Relaxed structures from a DFT study of TaCl5 adsorbed on TiN(111), with a full layer of O in the places of the next N

They can include metastable forms and reference structures, such as a clean host or a free molecule. Learned potentials proposed many of the starting structures, and made any amorphous part.

A slab (Cl5N36O24TaTi48), relaxed in r2SCAN+rVV10 with the first 48 atoms held:
114
Lattice="10.3475 0 0 -5.1737 8.9612 0 0 0 30" pbc="T T F"
O 1.725 0 5
O 6.898 0 5
O -0.862 1.494 5
O 4.311 1.494 5
O 1.725 2.987 5
O 6.898 2.987 5
O -0.862 4.481 5
O 4.311 4.481 5
O -3.449 5.974 5
O 1.725 5.974 5
O -0.862 7.468 5
O 4.311 7.468 5
Ti 3.449 0 5.95
Ti 8.623 0 5.95
Ti 0.862 1.494 5.95
Ti 6.036 1.494 5.95
Ti -1.725 2.987 5.95
Ti 3.449 2.987 5.95
Ti 0.862 4.481 5.95
Ti 6.036 4.481 5.95
Ti -1.725 5.974 5.95
Ti 3.449 5.974 5.95
Ti -4.311 7.468 5.95
Ti 0.862 7.468 5.95
N 0 0 7.17
N 5.174 0 7.17
N 2.587 1.494 7.17
N 7.761 1.494 7.17
N 0 2.987 7.17
N 5.174 2.987 7.17
N -2.587 4.481 7.17
N 2.587 4.481 7.17
N 0 5.974 7.17
N 5.174 5.974 7.17
N -2.587 7.468 7.17
N 2.587 7.468 7.17
Ti 1.725 0 8.389
Ti 6.898 0 8.389
Ti -0.862 1.494 8.389
Ti 4.311 1.494 8.389
Ti 1.725 2.987 8.389
Ti 6.898 2.987 8.389
Ti -0.862 4.481 8.389
Ti 4.311 4.481 8.389
Ti -3.449 5.974 8.389
Ti 1.725 5.974 8.389
Ti -0.862 7.468 8.389
Ti 4.311 7.468 8.389
N 3.449 0.001 9.609
N 8.625 0.002 9.609
N 0.862 1.496 9.61
N 6.037 1.494 9.61
N -1.724 2.99 9.609
N 3.449 2.987 9.609
N 0.862 4.483 9.61
N 6.037 4.482 9.609
N -1.725 5.977 9.609
N 3.451 5.975 9.609
N -4.31 7.469 9.609
N 0.863 7.468 9.609
Ti 0.004 0.002 10.821
Ti 5.173 0.001 10.818
Ti 2.588 1.494 10.821
Ti 7.764 1.496 10.814
Ti 0 2.992 10.821
Ti 5.175 2.989 10.816
Ti -2.585 4.485 10.823
Ti 2.588 4.482 10.814
Ti -0.001 5.978 10.822
Ti 5.178 5.977 10.819
Ti -2.586 7.471 10.826
Ti 2.59 7.47 10.815
N 1.726 0.003 12.062
N 6.901 0.002 12.055
N -0.862 1.496 12.059
N 4.314 1.498 12.056
N 1.726 2.99 12.059
N 6.899 2.989 12.057
N -0.86 4.482 12.061
N 4.312 4.481 12.055
N -3.447 5.977 12.062
N 1.727 5.976 12.056
N -0.861 7.47 12.061
N 4.31 7.47 12.056
Ti 3.453 0.008 13.294
Ti 8.632 0.013 13.307
Ti 0.872 1.5 13.303
Ti 6.041 1.509 13.302
Ti -1.714 3.001 13.305
Ti 3.454 2.998 13.307
Ti 0.865 4.491 13.304
Ti 6.046 4.498 13.305
Ti -1.719 5.986 13.296
Ti 3.454 5.989 13.302
Ti -4.3 7.479 13.294
Ti 0.863 7.48 13.305
O 5.184 0.005 14.214
O 10.342 0 14.223
O 2.592 1.5 14.225
O 7.76 1.493 14.225
O 0.002 2.988 14.231
O 5.175 2.989 14.225
O 2.589 4.483 14.225
O 7.755 4.476 14.227
O 0.011 5.979 14.224
O 5.166 5.97 14.215
O 2.586 7.469 14.225
O -2.588 7.473 14.266
Cl 1.377 0.486 17.117
Cl -1.454 5.647 17.116
Cl 5.796 6.361 17.233
Cl -0.701 8.739 17.23
Ta -2.625 7.548 17.684
Cl -2.623 7.548 19.916

A slab (Cl5N36O24TaTi48), relaxed in r2SCAN+rVV10 with the first 48 atoms held:
114
Lattice="10.3475 0 0 -5.1737 8.9612 0 0 0 30" pbc="T T F"
O 1.725 0 5
O 6.898 0 5
O -0.862 1.494 5
O 4.311 1.494 5
O 1.725 2.987 5
O 6.898 2.987 5
O -0.862 4.481 5
O 4.311 4.481 5
O -3.449 5.974 5
O 1.725 5.974 5
O -0.862 7.468 5
O 4.311 7.468 5
Ti 3.449 0 5.95
Ti 8.623 0 5.95
Ti 0.862 1.494 5.95
Ti 6.036 1.494 5.95
Ti -1.725 2.987 5.95
Ti 3.449 2.987 5.95
Ti 0.862 4.481 5.95
Ti 6.036 4.481 5.95
Ti -1.725 5.974 5.95
Ti 3.449 5.974 5.95
Ti -4.311 7.468 5.95
Ti 0.862 7.468 5.95
N 0 0 7.17
N 5.174 0 7.17
N 2.587 1.494 7.17
N 7.761 1.494 7.17
N 0 2.987 7.17
N 5.174 2.987 7.17
N -2.587 4.481 7.17
N 2.587 4.481 7.17
N 0 5.974 7.17
N 5.174 5.974 7.17
N -2.587 7.468 7.17
N 2.587 7.468 7.17
Ti 1.725 0 8.389
Ti 6.898 0 8.389
Ti -0.862 1.494 8.389
Ti 4.311 1.494 8.389
Ti 1.725 2.987 8.389
Ti 6.898 2.987 8.389
Ti -0.862 4.481 8.389
Ti 4.311 4.481 8.389
Ti -3.449 5.974 8.389
Ti 1.725 5.974 8.389
Ti -0.862 7.468 8.389
Ti 4.311 7.468 8.389
N 3.449 0.001 9.609
N 8.626 0.002 9.609
N 0.862 1.496 9.61
N 6.037 1.494 9.61
N -1.724 2.99 9.609
N 3.449 2.987 9.61
N 0.862 4.482 9.609
N 6.037 4.482 9.609
N -1.724 5.977 9.609
N 3.451 5.975 9.61
N -4.31 7.469 9.609
N 0.864 7.469 9.609
Ti 0.004 0.002 10.823
Ti 5.174 0.001 10.819
Ti 2.588 1.493 10.822
Ti 7.764 1.496 10.814
Ti 0 2.991 10.822
Ti 5.174 2.989 10.815
Ti -2.585 4.484 10.821
Ti 2.588 4.482 10.814
Ti 0 5.978 10.821
Ti 5.178 5.977 10.819
Ti -2.586 7.471 10.826
Ti 2.59 7.471 10.815
N 1.726 0.002 12.063
N 6.901 0.003 12.055
N -0.862 1.496 12.059
N 4.314 1.498 12.057
N 1.726 2.99 12.059
N 6.899 2.989 12.056
N -0.859 4.481 12.059
N 4.312 4.481 12.056
N -3.449 5.977 12.06
N 1.727 5.976 12.056
N -0.86 7.471 12.059
N 4.311 7.47 12.057
Ti 3.452 0.008 13.296
Ti 8.632 0.013 13.306
Ti 0.873 1.5 13.305
Ti 6.041 1.509 13.303
Ti -1.714 3.001 13.306
Ti 3.454 2.999 13.306
Ti 0.866 4.491 13.306
Ti 6.046 4.498 13.306
Ti -1.718 5.984 13.287
Ti 3.454 5.99 13.303
Ti -4.298 7.48 13.297
Ti 0.863 7.48 13.306
O 5.182 0.007 14.215
O 10.343 0 14.227
O 2.592 1.5 14.227
O 7.759 1.494 14.225
O 0.001 2.988 14.231
O 5.175 2.99 14.225
O 2.589 4.483 14.225
O 7.755 4.476 14.223
O 0.009 5.98 14.222
O 5.166 5.971 14.216
O 2.586 7.47 14.225
O -2.581 7.462 14.263
Cl 1.629 0.169 17.138
Cl -1.312 5.26 17.111
Cl 5.966 6.058 17.222
Cl -0.466 8.317 17.222
Ta -2.427 7.193 17.687
Cl -2.419 7.18 19.918

A slab (Cl5N36O24TaTi48), relaxed in r2SCAN+rVV10 with the first 48 atoms held:
114
Lattice="10.3475 0 0 -5.1737 8.9612 0 0 0 30" pbc="T T F"
O 1.725 0 5
O 6.898 0 5
O -0.862 1.494 5
O 4.311 1.494 5
O 1.725 2.987 5
O 6.898 2.987 5
O -0.862 4.481 5
O 4.311 4.481 5
O -3.449 5.974 5
O 1.725 5.974 5
O -0.862 7.468 5
O 4.311 7.468 5
Ti 3.449 0 5.95
Ti 8.623 0 5.95
Ti 0.862 1.494 5.95
Ti 6.036 1.494 5.95
Ti -1.725 2.987 5.95
Ti 3.449 2.987 5.95
Ti 0.862 4.481 5.95
Ti 6.036 4.481 5.95
Ti -1.725 5.974 5.95
Ti 3.449 5.974 5.95
Ti -4.311 7.468 5.95
Ti 0.862 7.468 5.95
N 0 0 7.17
N 5.174 0 7.17
N 2.587 1.494 7.17
N 7.761 1.494 7.17
N 0 2.987 7.17
N 5.174 2.987 7.17
N -2.587 4.481 7.17
N 2.587 4.481 7.17
N 0 5.974 7.17
N 5.174 5.974 7.17
N -2.587 7.468 7.17
N 2.587 7.468 7.17
Ti 1.725 0 8.389
Ti 6.898 0 8.389
Ti -0.862 1.494 8.389
Ti 4.311 1.494 8.389
Ti 1.725 2.987 8.389
Ti 6.898 2.987 8.389
Ti -0.862 4.481 8.389
Ti 4.311 4.481 8.389
Ti -3.449 5.974 8.389
Ti 1.725 5.974 8.389
Ti -0.862 7.468 8.389
Ti 4.311 7.468 8.389
N 3.45 0.003 9.609
N 8.623 0 9.609
N 0.862 1.496 9.609
N 6.038 1.495 9.609
N -1.723 2.988 9.609
N 3.45 2.989 9.609
N 0.862 4.481 9.61
N 6.038 4.483 9.609
N -1.723 5.977 9.609
N 3.449 5.975 9.61
N -4.311 7.471 9.609
N 0.863 7.467 9.61
Ti 0.001 0.004 10.822
Ti 5.177 0.002 10.815
Ti 2.587 1.498 10.818
Ti 7.764 1.496 10.821
Ti 0 2.99 10.825
Ti 5.176 2.99 10.813
Ti -2.582 4.482 10.819
Ti 2.586 4.482 10.822
Ti 0.002 5.974 10.825
Ti 5.175 5.979 10.813
Ti -2.586 7.472 10.818
Ti 2.587 7.469 10.82
N 1.727 0 12.057
N 6.899 0.002 12.059
N -0.862 1.496 12.06
N 4.314 1.496 12.055
N 1.726 2.991 12.06
N 6.897 2.99 12.055
N -0.86 4.483 12.062
N 4.314 4.483 12.055
N -3.449 5.978 12.056
N 1.726 5.977 12.061
N -0.86 7.47 12.058
N 4.313 7.47 12.059
Ti 3.454 0.008 13.3
Ti 8.633 0.018 13.304
Ti 0.867 1.506 13.288
Ti 6.044 1.505 13.305
Ti -1.712 2.999 13.293
Ti 3.45 2.999 13.308
Ti 0.867 4.49 13.3
Ti 6.042 4.492 13.301
Ti -1.713 5.981 13.306
Ti 3.452 5.99 13.303
Ti -4.305 7.481 13.31
Ti 0.871 7.478 13.306
O 5.173 0.004 14.226
O 2.598 1.497 14.214
O 7.754 1.498 14.221
O 5.173 2.99 14.224
O 2.599 4.481 14.222
O 7.753 4.487 14.215
O -0.002 5.979 14.231
O 5.176 5.974 14.225
O -2.586 7.469 14.227
O 2.589 7.47 14.23
O -5.171 8.958 14.226
O -0.002 2.978 14.263
Cl 8.892 0.881 17.137
Cl 1.69 1.258 17.186
Cl -1.863 4.033 17.207
Cl 1.293 4.42 17.151
Ta -0.081 2.649 17.685
Cl -0.077 2.639 19.916

A slab (Cl5N36O24TaTi48), relaxed in r2SCAN+rVV10 with the first 48 atoms held:
114
Lattice="10.3475 0 0 -5.1737 8.9612 0 0 0 30" pbc="T T F"
O 1.725 0 5
O 6.898 0 5
O -0.862 1.494 5
O 4.311 1.494 5
O 1.725 2.987 5
O 6.898 2.987 5
O -0.862 4.481 5
O 4.311 4.481 5
O -3.449 5.974 5
O 1.725 5.974 5
O -0.862 7.468 5
O 4.311 7.468 5
Ti 3.449 0 5.95
Ti 8.623 0 5.95
Ti 0.862 1.494 5.95
Ti 6.036 1.494 5.95
Ti -1.725 2.987 5.95
Ti 3.449 2.987 5.95
Ti 0.862 4.481 5.95
Ti 6.036 4.481 5.95
Ti -1.725 5.974 5.95
Ti 3.449 5.974 5.95
Ti -4.311 7.468 5.95
Ti 0.862 7.468 5.95
N 0 0 7.17
N 5.174 0 7.17
N 2.587 1.494 7.17
N 7.761 1.494 7.17
N 0 2.987 7.17
N 5.174 2.987 7.17
N -2.587 4.481 7.17
N 2.587 4.481 7.17
N 0 5.974 7.17
N 5.174 5.974 7.17
N -2.587 7.468 7.17
N 2.587 7.468 7.17
Ti 1.725 0 8.389
Ti 6.898 0 8.389
Ti -0.862 1.494 8.389
Ti 4.311 1.494 8.389
Ti 1.725 2.987 8.389
Ti 6.898 2.987 8.389
Ti -0.862 4.481 8.389
Ti 4.311 4.481 8.389
Ti -3.449 5.974 8.389
Ti 1.725 5.974 8.389
Ti -0.862 7.468 8.389
Ti 4.311 7.468 8.389
N 3.45 0.002 9.609
N 8.623 0.001 9.609
N 0.863 1.495 9.609
N 6.037 1.495 9.61
N -1.724 2.989 9.609
N 3.451 2.989 9.609
N 0.863 4.482 9.609
N 6.037 4.482 9.61
N -1.724 5.976 9.61
N 3.45 5.975 9.61
N -4.31 7.469 9.608
N 0.863 7.468 9.61
Ti 0.001 0.001 10.817
Ti 5.175 0.001 10.819
Ti 2.59 1.497 10.817
Ti 7.763 1.496 10.82
Ti 0 2.991 10.819
Ti 5.175 2.991 10.817
Ti -2.584 4.482 10.82
Ti 2.587 4.482 10.821
Ti 0.002 5.975 10.823
Ti 5.176 5.978 10.816
Ti -2.586 7.472 10.821
Ti 2.587 7.471 10.819
N 6.899 0.002 12.059
N -0.864 1.496 12.055
N 4.313 1.496 12.058
N 1.728 2.993 12.056
N 6.898 2.99 12.058
N -0.86 4.482 12.062
N 4.313 4.483 12.058
N -3.449 5.977 12.058
N 1.725 5.976 12.06
N -0.86 7.471 12.06
N 4.313 7.471 12.059
N -3.446 8.96 12.056
Ti 3.456 0.012 13.306
Ti 8.629 0.013 13.305
Ti 0.873 1.504 13.274
Ti 6.044 1.506 13.303
Ti -1.716 3.002 13.302
Ti 3.454 2.997 13.309
Ti 0.866 4.49 13.306
Ti 6.042 4.494 13.303
Ti -1.716 5.985 13.302
Ti 3.453 5.988 13.301
Ti -4.305 7.481 13.31
Ti 0.868 7.479 13.304
O 0.001 0.004 14.221
O 5.174 0.003 14.229
O 2.59 1.498 14.221
O 7.761 1.497 14.225
O 0.001 2.973 14.238
O 5.174 2.991 14.227
O 2.592 4.483 14.224
O 7.757 4.484 14.223
O 0.001 5.974 14.232
O 5.175 5.977 14.227
O -2.587 7.47 14.229
O 2.588 7.47 14.228
Cl 1.568 0.318 17.143
Cl 8.749 0.34 17.16
Cl -1.578 3.511 17.186
Cl 1.6 3.488 17.185
Ta -0.001 1.912 17.706
Cl 0.006 1.886 19.936

A slab (Cl5N36O24TaTi48), relaxed in rev-vdW-DF2 with the first 48 atoms held:
114
Lattice="10.362 0 0 -5.181 8.9737 0 0 0 30.042" pbc="T T F"
O 1.727 0 5.007
O 6.908 0 5.007
O -0.863 1.496 5.007
O 4.317 1.496 5.007
O 1.727 2.991 5.007
O 6.908 2.991 5.007
O -0.863 4.487 5.007
O 4.317 4.487 5.007
O -3.454 5.982 5.007
O 1.727 5.982 5.007
O -0.863 7.479 5.007
O 4.317 7.479 5.007
Ti 3.454 0 5.958
Ti 8.635 0 5.958
Ti 0.863 1.496 5.958
Ti 6.045 1.496 5.958
Ti -1.727 2.991 5.958
Ti 3.454 2.991 5.958
Ti 0.863 4.487 5.958
Ti 6.045 4.487 5.958
Ti -1.727 5.982 5.958
Ti 3.454 5.982 5.958
Ti -4.317 7.479 5.958
Ti 0.863 7.479 5.958
N 0 0 7.18
N 5.181 0 7.18
N 2.591 1.496 7.18
N 7.772 1.496 7.18
N 0 2.991 7.18
N 5.181 2.991 7.18
N -2.591 4.487 7.18
N 2.591 4.487 7.18
N 0 5.982 7.18
N 5.181 5.982 7.18
N -2.591 7.479 7.18
N 2.591 7.479 7.18
Ti 1.727 0 8.401
Ti 6.908 0 8.401
Ti -0.863 1.496 8.401
Ti 4.317 1.496 8.401
Ti 1.727 2.991 8.401
Ti 6.908 2.991 8.401
Ti -0.863 4.487 8.401
Ti 4.317 4.487 8.401
Ti -3.454 5.982 8.401
Ti 1.727 5.982 8.401
Ti -0.863 7.479 8.401
Ti 4.317 7.479 8.401
N 3.454 0.001 9.622
N 8.637 0.002 9.622
N 0.864 1.498 9.622
N 6.045 1.496 9.622
N -1.726 2.994 9.622
N 3.454 2.992 9.622
N 0.863 4.489 9.622
N 6.046 4.488 9.622
N -1.727 5.985 9.622
N 3.455 5.984 9.622
N -4.316 7.48 9.621
N 0.865 7.479 9.622
Ti 0.003 0.002 10.835
Ti 5.181 0.002 10.834
Ti 2.592 1.498 10.835
Ti 7.775 1.498 10.831
Ti 0.001 2.996 10.836
Ti 5.182 2.994 10.832
Ti -2.589 4.491 10.837
Ti 2.591 4.489 10.831
Ti 0 5.986 10.837
Ti 5.185 5.986 10.834
Ti -2.589 7.481 10.838
Ti 2.593 7.481 10.833
N 1.728 0.003 12.073
N 6.91 0.002 12.071
N -0.863 1.498 12.073
N 4.32 1.5 12.07
N 1.729 2.995 12.073
N 6.909 2.993 12.072
N -0.861 4.489 12.075
N 4.318 4.488 12.071
N -3.453 5.985 12.074
N 1.728 5.984 12.072
N -0.862 7.48 12.074
N 4.316 7.481 12.071
Ti 3.458 0.008 13.309
Ti 8.644 0.011 13.325
Ti 0.871 1.503 13.318
Ti 6.05 1.508 13.319
Ti -1.718 3.004 13.321
Ti 3.459 3.001 13.324
Ti 0.866 4.498 13.323
Ti 6.052 4.501 13.321
Ti -1.723 5.995 13.313
Ti 3.459 5.996 13.318
Ti -4.309 7.489 13.309
Ti 0.865 7.489 13.322
O 5.186 0.004 14.245
O 2.595 1.5 14.249
O 5.178 5.979 14.245
O 10.36 0 14.252
O 7.771 1.496 14.253
O 0.001 2.992 14.257
O 5.182 2.993 14.253
O 2.592 4.488 14.253
O 7.767 4.484 14.252
O 0.005 5.986 14.254
O -2.593 7.486 14.282
O 2.591 7.48 14.254
Cl 1.447 0.666 17.204
Cl -1.685 5.67 17.211
Cl 5.632 6.619 17.334
Cl -0.693 8.698 17.343
Ta -2.711 7.655 17.804
Cl -2.717 7.657 20.047

A slab (Cl5N36O24TaTi48), relaxed in vdW-DF2 with the first 48 atoms held:
114
Lattice="10.6041 0 0 -5.3021 9.1834 0 0 0 30.744" pbc="T T F"
O 1.768 0 5.124
O 7.069 0 5.124
O -0.883 1.531 5.124
O 4.418 1.531 5.124
O 1.768 3.061 5.124
O 7.069 3.061 5.124
O -0.883 4.592 5.124
O 4.418 4.592 5.124
O -3.535 6.122 5.124
O 1.768 6.122 5.124
O -0.883 7.653 5.124
O 4.418 7.653 5.124
Ti 3.534 0 6.098
Ti 8.837 0 6.098
Ti 0.883 1.531 6.098
Ti 6.186 1.531 6.098
Ti -1.768 3.061 6.098
Ti 3.534 3.061 6.098
Ti 0.883 4.592 6.098
Ti 6.186 4.592 6.098
Ti -1.768 6.122 6.098
Ti 3.534 6.122 6.098
Ti -4.418 7.653 6.098
Ti 0.883 7.653 6.098
N 0 0 7.348
N 5.302 0 7.348
N 2.651 1.531 7.348
N 7.953 1.531 7.348
N 0 3.061 7.348
N 5.302 3.061 7.348
N -2.651 4.592 7.348
N 2.651 4.592 7.348
N 0 6.122 7.348
N 5.302 6.122 7.348
N -2.651 7.653 7.348
N 2.651 7.653 7.348
Ti 1.768 0 8.597
Ti 7.069 0 8.597
Ti -0.883 1.531 8.597
Ti 4.418 1.531 8.597
Ti 1.768 3.061 8.597
Ti 7.069 3.061 8.597
Ti -0.883 4.592 8.597
Ti 4.418 4.592 8.597
Ti -3.535 6.122 8.597
Ti 1.768 6.122 8.597
Ti -0.883 7.653 8.597
Ti 4.418 7.653 8.597
N -1.767 3.063 9.833
N 3.535 3.062 9.833
N -4.418 7.654 9.832
N 0.885 7.654 9.832
N 3.535 0.001 9.852
N 8.838 0.002 9.852
N 0.884 1.533 9.852
N 6.187 1.531 9.853
N 0.883 4.594 9.853
N 6.186 4.593 9.852
N -1.767 6.124 9.852
N 3.536 6.123 9.852
Ti 2.666 1.557 11.095
Ti 7.97 1.56 11.089
Ti -0.029 3.066 11.089
Ti 5.273 3.063 11.085
Ti -2.635 4.571 11.09
Ti 2.665 4.568 11.085
Ti 0.015 6.152 11.092
Ti 5.319 6.15 11.091
Ti -2.679 7.656 11.09
Ti 2.623 7.656 11.088
Ti -5.286 9.161 11.089
Ti 0.015 9.16 11.087
N 4.415 1.545 12.349
N 7.082 3.063 12.349
N 1.763 6.135 12.349
N 4.428 7.655 12.348
N -0.889 1.544 12.352
N 1.781 3.064 12.351
N -0.888 4.581 12.354
N 4.412 4.582 12.352
N -3.539 6.136 12.351
N -0.87 7.655 12.351
N -3.539 9.173 12.355
N 1.763 9.175 12.351
Ti 3.537 0.007 13.567
Ti 8.846 0.009 13.575
Ti 0.892 1.535 13.572
Ti 6.192 1.538 13.57
Ti 0.887 4.602 13.572
Ti 6.192 4.606 13.575
Ti -1.761 6.131 13.565
Ti 3.546 6.134 13.574
Ti -1.758 3.07 13.789
Ti 3.542 3.073 13.791
Ti -4.407 7.665 13.759
Ti 0.89 7.663 13.787
O 7.961 1.547 14.567
O 2.663 1.55 14.565
O -0.012 3.063 14.572
O 5.29 3.063 14.568
O 2.659 4.583 14.569
O 7.956 4.577 14.566
O 0.014 6.141 14.563
O 5.309 6.135 14.555
O -2.663 7.653 14.597
O 2.638 7.654 14.569
O 0.01 9.175 14.56
O 5.307 9.172 14.563
Cl 1.607 0.387 17.558
Cl -1.437 5.65 17.555
Cl 6.029 6.451 17.745
Cl -0.556 8.767 17.758
Ta -2.567 7.609 18.193
Cl -2.572 7.604 20.473
